Relaxed structures from a DFT study of the gas-phase ligand exchange Mo(CH2CHCH2)Cp(CO)2 + Al(CH3)3 → Mo(CH2CHCH2)(CH3)(CO)2 + Al(CH3)2Cp

They can include metastable forms and fragments. Learned potentials proposed many of the starting structures.

A free molecule (6 C, 8 H, 1 Mo and 2 O atoms, singlet), relaxed in ωB97X-D3(BJ):
17
pbc="F F F"
Mo 0.211 -0.356 0.001
C -0.018 1.819 0.542
H 0.846 2.305 1.01
H -0.478 2.399 -0.264
C -0.832 0.988 1.368
H -0.502 0.759 2.391
C -1.885 0.242 0.793
H -2.398 -0.501 1.414
H -2.494 0.676 -0.005
C 1.699 -1.834 0.01
H 0.962 -2.66 0.198
H 2.288 -1.702 0.943
H 2.369 -2.164 -0.795
C 1.146 0.575 -1.417
O 1.639 1.139 -2.29
C -0.944 -0.738 -1.488
O -1.608 -0.947 -2.41

The reactants' complex (1 Al, 13 C, 19 H, 1 Mo and 2 O atoms, singlet), relaxed in ωB97X-D3(BJ):
36
pbc="F F F"
Mo 1.48 0.358 -0.555
C 0.267 2.31 -0.39
H -0.451 2.426 -1.206
H -0.133 2.53 0.603
C 1.643 2.549 -0.64
H 2.291 2.904 0.166
C 2.205 2.114 -1.867
H 3.284 2.218 -2.009
H 1.609 2.188 -2.78
C 2.008 0.341 1.754
H 1.673 1.133 2.424
C 3.244 0.309 1.046
H 4.025 1.068 1.084
C 3.276 -0.882 0.276
H 4.095 -1.208 -0.365
C 2.055 -1.592 0.51
H 1.784 -2.561 0.094
C 1.278 -0.836 1.435
H 0.301 -1.115 1.825
C -0.309 -0.003 -1.032
O -1.441 -0.258 -1.259
C 1.826 -0.342 -2.364
O 2.023 -0.765 -3.413
Al -2.743 -0.898 0.262
C -1.871 -2.62 0.703
H -0.865 -2.709 0.255
H -1.749 -2.759 1.792
H -2.452 -3.484 0.335
C -2.43 0.593 1.522
H -3.076 0.491 2.413
H -2.668 1.573 1.073
H -1.391 0.642 1.891
C -4.429 -0.922 -0.742
H -4.389 -1.613 -1.602
H -5.269 -1.256 -0.106
H -4.702 0.075 -1.132

An intermediate (1 Al, 13 C, 19 H, 1 Mo and 2 O atoms, singlet), relaxed in ωB97X-D3(BJ):
36
pbc="F F F"
Mo 0.2 0.403 -1.089
C -1.446 1.761 -1.904
H -1.4 1.899 -2.989
H -2.448 1.571 -1.512
C -0.503 2.456 -1.104
H -0.728 2.796 -0.09
C 0.8 2.527 -1.667
H 1.609 2.972 -1.083
H 0.882 2.68 -2.748
C -0.177 -2.853 1.331
H -0.662 -3.236 2.233
C 0.917 -1.935 1.319
H 1.649 -1.84 2.129
C 1.242 -1.701 -0.089
H 2.209 -1.327 -0.431
C 0.339 -2.468 -0.858
H 0.372 -2.587 -1.941
C -0.551 -3.139 0.019
H -1.392 -3.762 -0.288
C -0.675 -0.387 -2.638
O -1.179 -0.85 -3.567
C 1.718 0.401 -2.316
O 2.601 0.371 -3.056
Al -0.008 -0.077 1.537
C -1.718 -0.108 0.45
H -2.037 -0.866 1.191
H -2.281 0.81 0.678
H -2.1 -0.528 -0.487
C -0.482 0.336 3.391
H 0.399 0.335 4.056
H -1.203 -0.389 3.806
H -0.946 1.335 3.478
C 1.48 1.19 0.981
H 2.207 1.246 0.163
H 1.236 2.217 1.291
H 2.075 0.745 1.803
